Relaxed structures: FrRbSb3

One point defect at a time was put into FrRbSb3: Fr-on-Rb antisite; Rb-on-Fr antisite. The perfect cell has 30 atoms. Its lattice was held, and the atoms relaxed.

FrRbSb3 (Fmmm), relaxed in HSE06:
{"group": "Fmmm", "cell": {"a": 9.717, "b": 11.25, "c": 17.854}, "sites": [["Fr", "8f", 0.25, 0.25, 0.25], ["Rb", "8h", 0, 0.245, 0], ["Sb", "8i", 0, 0, 0.1532], ["Sb", "16n", 0.2488, 0, 0.0775]]}

FrRbSb3 (Fmmm), relaxed in r2SCAN+D4+SOC:
{"group": "Fmmm", "cell": {"a": 9.423, "b": 11.216, "c": 17.651}, "sites": [["Fr", "8f", 0.25, 0.25, 0.25], ["Rb", "8h", 0, 0.2422, 0], ["Sb", "8i", 0, 0, 0.1546], ["Sb", "16n", 0.2406, 0, 0.4212]]}

A neutral Fr-on-Rb antisite in FrRbSb3 (Fmmm), 30-atom cell, relaxed in HSE06:
{"group": "Fmm2", "cell": {"a": 17.854, "b": 29.152, "c": 11.25}, "sites": [["Fr", "4a", 0, 0, 0.5858], ["Fr", "8b", 0.25, 0.25, 0.0851], ["Fr", "16e", 0.2478, 0.0842, 0.5811], ["Rb", "4a", 0, 0, 0.0837], ["Rb", "8c", 0, 0.167, 0.5899], ["Rb", "8c", 0, 0.1684, 0.0802], ["Sb", "8d", 0.1532, 0, 0.3262], ["Sb", "16e", 0.0773, 0.083, 0.327], ["Sb", "16e", 0.0775, 0.0862, 0.8389], ["Sb", "16e", 0.0775, 0.2486, 0.3352], ["Sb", "16e", 0.1537, 0.1688, 0.8347]]}

A neutral Fr-on-Rb antisite in FrRbSb3 (Fmmm), 30-atom cell, relaxed in PBEsol (doubtful: it relaxed to a cell whose proportions differ from the given one's by over 8%):
{"group": "Fmm2", "cell": {"a": 17.307, "b": 27.06, "c": 11.295}, "sites": [["Fr", "4a", 0, 0, 0.5723], ["Fr", "8b", 0.25, 0.25, 0.0844], ["Fr", "16e", 0.248, 0.0838, 0.5818], ["Rb", "4a", 0, 0, 0.0971], ["Rb", "8c", 0, 0.1666, 0.601], ["Rb", "8c", 0, 0.1681, 0.0675], ["Sb", "8d", 0.1563, 0, 0.3269], ["Sb", "16e", 0.0803, 0.0779, 0.8402], ["Sb", "16e", 0.0803, 0.0914, 0.3273], ["Sb", "16e", 0.0804, 0.2408, 0.3343], ["Sb", "16e", 0.1569, 0.1683, 0.8343]]}

A neutral Fr-on-Rb antisite in FrRbSb3 (Fmmm), 30-atom cell, relaxed in r2SCAN:
{"group": "Fmm2", "cell": {"a": 17.858, "b": 28.808, "c": 11.237}, "sites": [["Fr", "4a", 0, 0, 0.5843], ["Fr", "8b", 0.25, 0.25, 0.0852], ["Fr", "16e", 0.2474, 0.0841, 0.581], ["Rb", "4a", 0, 0, 0.085], ["Rb", "8c", 0, 0.1668, 0.5915], ["Rb", "8c", 0, 0.1686, 0.0788], ["Sb", "8d", 0.1535, 0, 0.3252], ["Sb", "16e", 0.0778, 0.0847, 0.3262], ["Sb", "16e", 0.0779, 0.0849, 0.8402], ["Sb", "16e", 0.0779, 0.2469, 0.3352], ["Sb", "16e", 0.154, 0.1688, 0.8348]]}

A neutral Fr-on-Rb antisite in FrRbSb3 (Fmmm), 30-atom cell, relaxed in r2SCAN+D4+SOC:
{"group": "Fmm2", "cell": {"a": 17.651, "b": 28.268, "c": 11.216}, "sites": [["Fr", "4a", 0, 0, 0.5817], ["Fr", "8b", 0.25, 0.25, 0.0852], ["Fr", "16e", 0.2473, 0.0841, 0.5811], ["Rb", "4a", 0, 0, 0.0873], ["Rb", "8c", 0, 0.1667, 0.5933], ["Rb", "8c", 0, 0.1686, 0.0765], ["Sb", "8d", 0.1549, 0, 0.3254], ["Sb", "16e", 0.0788, 0.2451, 0.3351], ["Sb", "16e", 0.0788, 0.083, 0.8404], ["Sb", "16e", 0.0789, 0.0866, 0.3263], ["Sb", "16e", 0.1554, 0.1687, 0.8348]]}

A neutral Rb-on-Fr antisite in FrRbSb3 (Fmmm), 30-atom cell, relaxed in HSE06 (doubtful: the result may have an error that comes from the set-up or the analysis):
{"group": "F222", "cell": {"a": 11.25, "b": 17.854, "c": 29.152}, "sites": [["Fr", "4d", 0.25, 0.25, 0.75], ["Fr", "8h", 0.25, 0.25, 0.0834], ["Fr", "8h", 0.25, 0.25, 0.5842], ["Rb", "4c", 0.25, 0.25, 0.25], ["Rb", "8e", 0.2461, 0, 0.5], ["Rb", "16k", 0.245, 0.0011, 0.8327], ["Sb", "8f", 0, 0.1533, 0.5], ["Sb", "16k", 0.0001, 0.0774, 0.4169], ["Sb", "16k", 0.0001, 0.0776, 0.9144], ["Sb", "16k", 0.0017, 0.0776, 0.2511], ["Sb", "16k", 0.0051, 0.1539, 0.1684]]}

A neutral Rb-on-Fr antisite in FrRbSb3 (Fmmm), 30-atom cell, relaxed in PBEsol (doubtful: it relaxed to a cell whose proportions differ from the given one's by over 8%):
{"group": "F222", "cell": {"a": 11.295, "b": 17.307, "c": 27.06}, "sites": [["Fr", "4c", 0.25, 0.25, 0.25], ["Fr", "8h", 0.25, 0.25, 0.0838], ["Fr", "8h", 0.25, 0.25, 0.5833], ["Rb", "4d", 0.25, 0.25, 0.75], ["Rb", "8e", 0.2343, 0, 0], ["Rb", "16k", 0.2329, 0.0008, 0.3329], ["Sb", "8f", 0, 0.1557, 0], ["Sb", "16k", 0.0002, 0.0802, 0.9086], ["Sb", "16k", 0.0004, 0.0803, 0.5769], ["Sb", "16k", 0.0022, 0.0805, 0.759], ["Sb", "16k", 0.0035, 0.157, 0.6681]]}

A neutral Rb-on-Fr antisite in FrRbSb3 (Fmmm), 30-atom cell, relaxed in r2SCAN (doubtful: the result may have an error that comes from the set-up or the analysis):
{"group": "F222", "cell": {"a": 11.237, "b": 17.858, "c": 28.808}, "sites": [["Fr", "4c", 0.25, 0.25, 0.25], ["Fr", "8h", 0.25, 0.25, 0.0842], ["Fr", "8h", 0.25, 0.25, 0.5832], ["Rb", "4d", 0.25, 0.25, 0.75], ["Rb", "8e", 0.2449, 0, 0], ["Rb", "16k", 0.2435, 0.0013, 0.3327], ["Sb", "8f", 0, 0.1531, 0], ["Sb", "16k", 0.0001, 0.0778, 0.9154], ["Sb", "16k", 0.0004, 0.0778, 0.584], ["Sb", "16k", 0.0021, 0.078, 0.7528], ["Sb", "16k", 0.0053, 0.1542, 0.6684]]}

A neutral Rb-on-Fr antisite in FrRbSb3 (Fmmm), 30-atom cell, relaxed in r2SCAN+D4+SOC (doubtful: the result may have an error that comes from the set-up or the analysis):
{"group": "F222", "cell": {"a": 11.216, "b": 17.651, "c": 28.268}, "sites": [["Fr", "4c", 0.25, 0.25, 0.25], ["Fr", "8h", 0.25, 0.25, 0.0844], ["Fr", "8h", 0.25, 0.25, 0.5831], ["Rb", "4d", 0.25, 0.25, 0.75], ["Rb", "8e", 0.2432, 0, 0], ["Rb", "16k", 0.2416, 0.0012, 0.3328], ["Sb", "8f", 0, 0.1546, 0], ["Sb", "16k", 0.0002, 0.0788, 0.9135], ["Sb", "16k", 0.0004, 0.0788, 0.4178], ["Sb", "16k", 0.0015, 0.0791, 0.7545], ["Sb", "16k", 0.006, 0.1558, 0.6685]]}
